Relaxed crystal structures

Fe4Co9Al3 (Pm-3m), relaxed in OFR2:
{"group": "Pm-3m", "cell": {"a": 5.635}, "sites": [["Co", "8g", 0.2473, 0.2473, 0.2473], ["Fe", "1a", 0, 0, 0], ["Co", "1b", 0.5, 0.5, 0.5], ["Fe", "3d", 0.5, 0, 0], ["Al", "3c", 0, 0.5, 0.5]]}
